Relaxed structures: Fm-3m SnTe(110) on I-42d CuInSe2(101)

4 cells of SnTe(110) on 3 of CuInSe2(101), with [1-11] along [1-3-1]; the film is strained by +2.4% and −3.2% in the plane and +1.3% along its normal. The learned potential PET-MAD placed the film on the substrate, for up to three pairs of terminations. DFT then relaxed up to 6 Å on each side of the interface, with the rest of the substrate held and the rest of the film rigid, and the same atoms of each slab alone.

The interface (30 Cu, 30 In, 60 Se, 40 Sn and 40 Te atoms), relaxed in r2SCAN+rVV10:
200
Lattice="8.6791 6.4874 0 -8.6791 6.4874 0 0 0 61.44" pbc="T T F"
Se 1.609 2.059 6.947
Se -1.284 8.546 6.947
Se 4.502 8.546 6.947
Cu 0.001 0.68 7.721
Cu -2.892 7.167 7.721
Cu 2.894 7.167 7.721
Cu 0.295 3.376 8.316
Cu -2.598 9.863 8.316
Cu 3.188 9.863 8.316
Se -4.482 5.729 8.495
Se 1.304 5.729 8.495
Se 7.09 5.729 8.495
In -5.903 7.874 9.139
In -0.117 7.874 9.139
In 5.669 7.874 9.139
Se -1.355 3.284 9.954
Se -4.248 9.772 9.954
Se 1.538 9.772 9.954
In -2.915 5.309 10.543
In 2.871 5.309 10.543
In -0.022 11.796 10.543
Se -7.224 7.289 11.345
Se -1.438 7.289 11.345
Se 4.348 7.289 11.345
Cu 0 2.654 11.837
Cu -2.893 9.141 11.837
Cu 2.893 9.141 11.837
Se -4.514 4.598 12.485
Se 1.272 4.598 12.485
Se -1.621 11.085 12.485
Cu -5.786 6.542 13.132
Cu 0 6.542 13.132
Cu 5.786 6.542 13.132
Se -1.446 1.922 13.623
Se -4.34 8.409 13.623
Se 1.446 8.409 13.623
In -2.893 3.944 14.427
In 2.893 3.944 14.427
In 0 10.431 14.427
Se -7.058 5.888 15.074
Se -1.272 5.888 15.074
Se 4.514 5.888 15.074
In 0 1.345 15.721
In -2.893 7.833 15.721
In 2.893 7.833 15.721
Se -4.34 3.368 16.525
Se 1.446 3.368 16.525
Se -1.446 9.855 16.525
Cu -5.786 5.234 17.016
Cu 0 5.234 17.016
Cu 5.786 5.234 17.016
Se -4.514 7.178 17.663
Se 1.272 7.178 17.663
Se 7.058 7.178 17.663
Cu -2.893 2.635 18.311
Cu 2.893 2.635 18.311
Cu 0 9.123 18.311
Se -1.447 4.502 18.802
Se 4.34 4.502 18.802
Se 1.446 10.989 18.802
In 0 0.037 19.605
In -2.893 6.524 19.605
In 2.893 6.524 19.605
Se 1.621 1.981 20.253
Se -1.272 8.469 20.253
Se 4.514 8.469 20.253
In 0 3.926 20.9
In -2.893 10.413 20.9
In 2.893 10.413 20.9
Se -4.34 5.948 21.704
Se 1.447 5.948 21.704
Se 7.233 5.948 21.704
Cu -5.786 7.814 22.195
Cu 0 7.814 22.195
Cu 5.786 7.814 22.195
Se -1.621 3.271 22.842
Se 4.165 3.271 22.842
Se 1.272 9.759 22.842
Cu -2.893 5.216 23.49
Cu 2.893 5.216 23.49
Cu 0 11.703 23.49
Se -7.233 7.082 23.981
Se -1.446 7.082 23.981
Se 4.339 7.082 23.981
In 0 2.617 24.784
In -2.893 9.104 24.784
In 2.893 9.104 24.784
Se -4.165 4.561 25.432
Se 1.621 4.561 25.432
Se -1.272 11.049 25.432
In -5.786 6.506 26.079
In 0 6.506 26.079
In 5.786 6.506 26.079
Se -1.45 2.05 26.888
Se -4.351 8.54 26.881
Se 1.453 8.504 26.884
Cu -2.948 3.873 27.399
Cu 2.835 3.881 27.421
Cu -0.001 10.369 27.374
Se -1.641 5.828 27.966
Se 4.16 5.828 28.01
Se -7.463 5.886 27.966
Cu -2.902 7.773 28.641
Cu -0.041 1.34 28.711
Cu 2.791 7.699 28.74
Se 4.228 9.606 29.119
Se -1.374 9.583 29.189
Se 1.438 3.19 29.274
In -5.771 5.256 29.836
In 5.979 5.282 29.784
In -0.066 5.224 29.953
Se -4.137 7.115 30.575
Se 1.643 7.018 30.736
Se 7.418 7.216 30.68
In 3.108 2.645 31.23
In -3.075 2.48 31.275
In 0.105 9.042 31.328
Se -2.015 4.844 31.655
Se 1.249 11.357 31.831
Se 4.897 4.429 31.983
Te 3.813 8.544 33.477
Sn -5.378 5.343 33.826
Sn 3.219 5.631 33.815
Te -1.024 8.34 33.873
Te -5.632 8.384 34.028
Sn -1.025 11.947 33.994
Sn -0.748 5.253 34.068
Te -0.841 1.953 34.157
Te -3.026 5.217 36.043
Te 5.385 5.23 35.993
Sn -3.28 8.627 36.033
Sn 5.563 8.607 35.996
Te 1.227 11.58 36.014
Sn 1.154 8.515 36.098
Sn 1.128 2.055 36.333
Te 1.284 5.097 36.484
Te -0.897 8.437 38.313
Sn -0.948 5.354 38.444
Te -1.006 1.908 38.589
Sn -5.241 5.321 38.582
Sn 3.362 5.403 38.574
Te -5.193 8.386 38.566
Te 3.356 8.444 38.581
Sn -0.987 11.854 38.602
Sn 1.229 1.962 40.782
Te -3.111 5.206 40.782
Te 1.229 5.206 40.782
Te 5.568 5.206 40.782
Sn -3.111 8.45 40.782
Sn 1.229 8.45 40.782
Sn 5.568 8.45 40.782
Te 1.229 11.693 40.782
Te -0.941 1.962 43.051
Sn -5.28 5.206 43.051
Sn -0.941 5.206 43.051
Sn 3.399 5.206 43.051
Te -5.28 8.45 43.051
Te -0.941 8.45 43.051
Te 3.399 8.45 43.051
Sn -0.941 11.693 43.051
Sn 1.229 1.962 45.321
Te -3.111 5.206 45.321
Te 1.229 5.206 45.321
Te 5.568 5.206 45.321
Sn -3.111 8.45 45.321
Sn 1.229 8.45 45.321
Sn 5.568 8.45 45.321
Te 1.229 11.693 45.321
Te -0.941 1.962 47.59
Sn -5.28 5.206 47.59
Sn -0.941 5.206 47.59
Sn 3.399 5.206 47.59
Te -5.28 8.45 47.59
Te -0.941 8.45 47.59
Te 3.399 8.45 47.59
Sn -0.941 11.693 47.59
Sn 1.229 1.962 49.86
Te -3.111 5.206 49.86
Te 1.229 5.206 49.86
Te 5.568 5.206 49.86
Sn -3.111 8.45 49.86
Sn 1.229 8.45 49.86
Sn 5.568 8.45 49.86
Te 1.229 11.693 49.86
Te -0.943 1.857 52.329
Te -5.282 8.345 52.329
Te -0.943 8.345 52.329
Te 3.397 8.345 52.329
Sn -5.279 5.176 52.362
Sn -0.939 5.176 52.362
Sn 3.4 5.176 52.362
Sn -0.939 11.664 52.362
Sn 1.227 2.127 54.374
Te -3.114 5.062 54.438
Te 1.225 5.062 54.438
Te 5.565 5.062 54.438
Sn -3.112 8.615 54.374
Sn 1.227 8.615 54.374
Sn 5.566 8.615 54.374
Te 1.225 11.549 54.438

The strained slab of Fm-3m SnTe(110) alone (40 Sn and 40 Te atoms), relaxed in r2SCAN+rVV10:
80
Lattice="8.6791 6.4874 0 -8.6791 6.4874 0 0 0 33.6" pbc="T T F"
Te -0.963 1.954 6.556
Te -5.302 8.442 6.556
Te -0.963 8.442 6.556
Te 3.377 8.442 6.556
Sn -5.303 5.511 6.718
Sn -0.963 5.511 6.718
Sn 3.376 5.511 6.718
Sn -0.964 11.998 6.718
Sn 1.207 2.067 8.611
Sn -3.132 8.554 8.611
Sn 1.207 8.554 8.611
Sn 5.547 8.554 8.611
Te -3.133 5.235 8.742
Te 1.207 5.235 8.742
Te 5.546 5.235 8.742
Te 1.206 11.723 8.742
Te -0.963 1.959 11.168
Sn -5.302 5.487 11.227
Sn -0.962 5.487 11.227
Sn 3.377 5.487 11.227
Te -5.302 8.446 11.168
Te -0.963 8.446 11.168
Te 3.377 8.446 11.168
Sn -0.962 11.974 11.227
Sn 1.207 2.03 13.377
Te -3.132 5.274 13.377
Te 1.207 5.274 13.377
Te 5.547 5.274 13.377
Sn -3.132 8.518 13.377
Sn 1.207 8.518 13.377
Sn 5.547 8.518 13.377
Te 1.207 11.761 13.377
Te -0.963 2.031 15.646
Sn -5.302 5.274 15.646
Sn -0.963 5.274 15.646
Sn 3.377 5.274 15.646
Te -5.302 8.518 15.646
Te -0.963 8.518 15.646
Te 3.377 8.518 15.646
Sn -0.963 11.761 15.646
Sn 1.207 2.03 17.915
Te -3.132 5.274 17.915
Te 1.207 5.274 17.915
Te 5.547 5.274 17.915
Sn -3.132 8.518 17.915
Sn 1.207 8.518 17.915
Sn 5.547 8.518 17.915
Te 1.207 11.761 17.915
Te -0.963 2.031 20.185
Sn -5.302 5.274 20.185
Sn -0.963 5.274 20.185
Sn 3.377 5.274 20.185
Te -5.302 8.518 20.185
Te -0.963 8.518 20.185
Te 3.377 8.518 20.185
Sn -0.963 11.761 20.185
Sn 1.207 2.03 22.454
Te -3.132 5.274 22.454
Te 1.207 5.274 22.454
Te 5.547 5.274 22.454
Sn -3.132 8.518 22.454
Sn 1.207 8.518 22.454
Sn 5.547 8.518 22.454
Te 1.207 11.761 22.454
Te -0.965 1.925 24.923
Te -5.304 8.413 24.923
Te -0.965 8.413 24.923
Te 3.375 8.413 24.923
Sn -5.301 5.245 24.957
Sn -0.961 5.245 24.957
Sn 3.378 5.245 24.957
Sn -0.961 11.732 24.957
Sn 1.205 2.196 26.969
Te -3.136 5.13 27.032
Te 1.204 5.13 27.032
Te 5.543 5.13 27.032
Sn -3.134 8.683 26.969
Sn 1.205 8.683 26.969
Sn 5.545 8.683 26.969
Te 1.204 11.617 27.032

The interface (30 Cu, 30 In, 60 Se, 40 Sn and 40 Te atoms), relaxed in r2SCAN+rVV10:
200
Lattice="8.6791 6.4874 0 -8.6791 6.4874 0 0 0 60.48" pbc="T T F"
Se -4.401 5.8 6.519
Se 1.385 5.8 6.519
Se 7.171 5.8 6.519
Se -1.185 3.359 7.687
Se -4.078 9.846 7.687
Se 1.708 9.846 7.687
In -5.349 7.661 7.894
In 0.437 7.661 7.894
In 6.223 7.661 7.894
In -2.87 5.156 8.461
In 2.916 5.156 8.461
In 0.023 11.643 8.461
Se -7.359 7.267 9.422
Se -1.573 7.267 9.422
Se 4.214 7.267 9.422
Cu -0.144 2.715 9.744
Cu -3.037 9.202 9.744
Cu 2.749 9.202 9.744
Se -4.494 4.567 10.456
Se 1.292 4.567 10.456
Se -1.601 11.055 10.456
Cu -5.768 6.517 11.085
Cu 0.018 6.517 11.085
Cu 5.804 6.517 11.085
Se -1.458 1.921 11.613
Se -4.351 8.408 11.613
Se 1.434 8.408 11.613
In -2.893 3.944 12.407
In 2.893 3.944 12.407
In 0 10.431 12.407
Se -7.058 5.888 13.055
Se -1.272 5.888 13.055
Se 4.514 5.888 13.055
In 0 1.345 13.702
In -2.893 7.833 13.702
In 2.893 7.833 13.702
Se -4.34 3.368 14.506
Se 1.446 3.368 14.506
Se -1.446 9.855 14.506
Cu -5.786 5.234 14.997
Cu 0 5.234 14.997
Cu 5.786 5.234 14.997
Se -4.514 7.178 15.644
Se 1.272 7.178 15.644
Se 7.058 7.178 15.644
Cu -2.893 2.635 16.292
Cu 2.893 2.635 16.292
Cu 0 9.123 16.292
Se -1.447 4.502 16.782
Se 4.34 4.502 16.782
Se 1.446 10.989 16.782
In 0 0.037 17.586
In -2.893 6.524 17.586
In 2.893 6.524 17.586
Se 1.621 1.981 18.234
Se -1.272 8.469 18.234
Se 4.514 8.469 18.234
In 0 3.926 18.881
In -2.893 10.413 18.881
In 2.893 10.413 18.881
Se -4.34 5.948 19.685
Se 1.447 5.948 19.685
Se 7.233 5.948 19.685
Cu -5.786 7.814 20.176
Cu 0 7.814 20.176
Cu 5.786 7.814 20.176
Se -1.621 3.271 20.823
Se 4.165 3.271 20.823
Se 1.272 9.759 20.823
Cu -2.893 5.216 21.47
Cu 2.893 5.216 21.47
Cu 0 11.703 21.47
Se -7.233 7.082 21.961
Se -1.446 7.082 21.961
Se 4.339 7.082 21.961
In 0 2.617 22.765
In -2.893 9.104 22.765
In 2.893 9.104 22.765
Se -4.165 4.561 23.413
Se 1.621 4.561 23.413
Se -1.272 11.049 23.413
In -5.786 6.506 24.06
In 0 6.506 24.06
In 5.786 6.506 24.06
Se -1.446 2.041 24.864
Se -4.339 8.528 24.864
Se 1.447 8.528 24.864
Cu -2.893 3.907 25.355
Cu 2.893 3.907 25.355
Cu 0 10.395 25.355
Se -7.407 5.852 26.002
Se -1.621 5.852 26.002
Se 4.165 5.851 26.002
Cu -0.049 1.268 26.673
Cu -2.9 7.792 26.666
Cu 2.877 7.787 26.653
Se 1.415 3.145 27.071
Se 4.36 9.623 27.134
Se -1.447 9.666 27.128
In -5.743 5.177 27.898
In 5.849 5.235 27.897
In -0.088 5.085 27.975
Se 1.428 7.138 28.478
Se -4.047 7.033 28.655
Se 7.375 7.207 28.666
In 3.028 2.57 29.009
In -0.11 9.1 29.307
In -3.009 2.607 29.351
Se 4.353 4.61 29.933
Cu 3.065 6.531 29.989
Se 1.442 11.123 29.972
Se -1.425 4.538 30.166
Cu -8.307 6.692 30.224
Cu -2.843 6.443 30.745
Se 1.655 1.947 31.117
Se 3.866 8.427 31.091
Se -1.602 8.464 31.317
Cu -5.504 4.182 31.508
Cu 0.18 3.703 31.766
Cu -3.178 10.16 31.841
Sn -4.76 8.362 32.836
Te -4.008 5.576 32.934
Sn 0.372 8.579 33.401
Te 0.558 5.547 33.466
Te 0.369 11.941 33.489
Te 4.982 5.487 33.578
Sn 5.119 8.434 33.564
Sn 0.01 1.91 33.773
Te 2.498 2.2 35.414
Sn -6.087 5.341 35.508
Sn 2.689 5.336 35.55
Te -1.684 8.615 35.557
Te 2.824 8.691 35.567
Sn -1.605 5.373 35.675
Sn -1.649 11.723 35.714
Te -1.661 2.145 36.102
Te 0.458 5.459 37.927
Sn 0.445 8.499 37.888
Te 0.634 11.896 38.01
Sn 0.508 1.951 38.104
Te -3.817 5.396 38.066
Te 4.847 5.351 38.109
Sn -3.82 8.725 38.135
Sn 4.719 8.776 38.082
Te -1.634 2.165 40.287
Te 2.706 2.165 40.287
Sn -5.973 5.408 40.287
Sn -1.634 5.408 40.287
Sn 2.706 5.408 40.287
Sn 7.045 5.408 40.287
Te -1.634 8.652 40.287
Te 2.706 8.652 40.287
Sn 0.536 2.165 42.557
Te -3.803 5.408 42.557
Te 0.536 5.408 42.557
Te 4.876 5.408 42.557
Sn -3.803 8.652 42.557
Sn 0.536 8.652 42.557
Sn 4.876 8.652 42.557
Te 0.536 11.896 42.557
Te -1.634 2.165 44.826
Te 2.706 2.165 44.826
Sn -5.973 5.408 44.826
Sn -1.634 5.408 44.826
Sn 2.706 5.408 44.826
Sn 7.045 5.408 44.826
Te -1.634 8.652 44.826
Te 2.706 8.652 44.826
Sn 0.536 2.165 47.096
Te -3.803 5.408 47.096
Te 0.536 5.408 47.096
Te 4.876 5.408 47.096
Sn -3.803 8.652 47.096
Sn 0.536 8.652 47.096
Sn 4.876 8.652 47.096
Te 0.536 11.896 47.096
Te -1.634 2.165 49.365
Te 2.706 2.165 49.365
Sn -5.973 5.408 49.365
Sn -1.634 5.408 49.365
Sn 2.706 5.408 49.365
Sn 7.045 5.408 49.365
Te -1.634 8.652 49.365
Te 2.706 8.652 49.365
Te -3.805 5.303 51.834
Te 0.534 5.303 51.834
Te 4.874 5.303 51.834
Te 0.534 11.791 51.834
Sn 0.538 2.135 51.867
Sn -3.802 8.623 51.867
Sn 0.538 8.623 51.867
Sn 4.877 8.623 51.867
Te -1.637 2.021 53.943
Te 2.702 2.02 53.943
Sn -5.975 5.574 53.879
Sn -1.635 5.574 53.879
Sn 2.704 5.574 53.879
Sn 7.044 5.574 53.879
Te -1.637 8.508 53.943
Te 2.702 8.508 53.943
